Relaxed structures from a DFT study of gaseous RuBr3; name: ruthenium tribromide

They can include metastable forms and fragments. An ion may have rearranged or come apart. Learned potentials proposed many of the starting structures.

The neutral form of RuBr3 (3 Br and 1 Ru atoms, quartet), relaxed in ωB97X-D3(BJ):
4
pbc="F F F"
Ru -0.004 -0.27 0.027
Br 1.268 -1.074 -1.753
Br 0.03 2.008 -0.202
Br -1.294 -0.664 1.928

The cation of RuBr3 (3 Br and 1 Ru atoms, charge +1, triplet), relaxed in ωB97X-D3(BJ):
4
pbc="F F F"
Ru -0.372 -0.034 -0.253
Br 1.19 -1.213 -1.325
Br 0.09 2.146 -0.153
Br -0.908 -0.9 1.732

The anion of RuBr3 (3 Br and 1 Ru atoms, charge -1, quintet), relaxed in ωB97X-D3(BJ):
4
pbc="F F F"
Ru -0.003 0.001 -0.002
Br 0.899 -1.393 -1.827
Br 0.204 2.457 -0.105
Br -1.1 -1.064 1.934
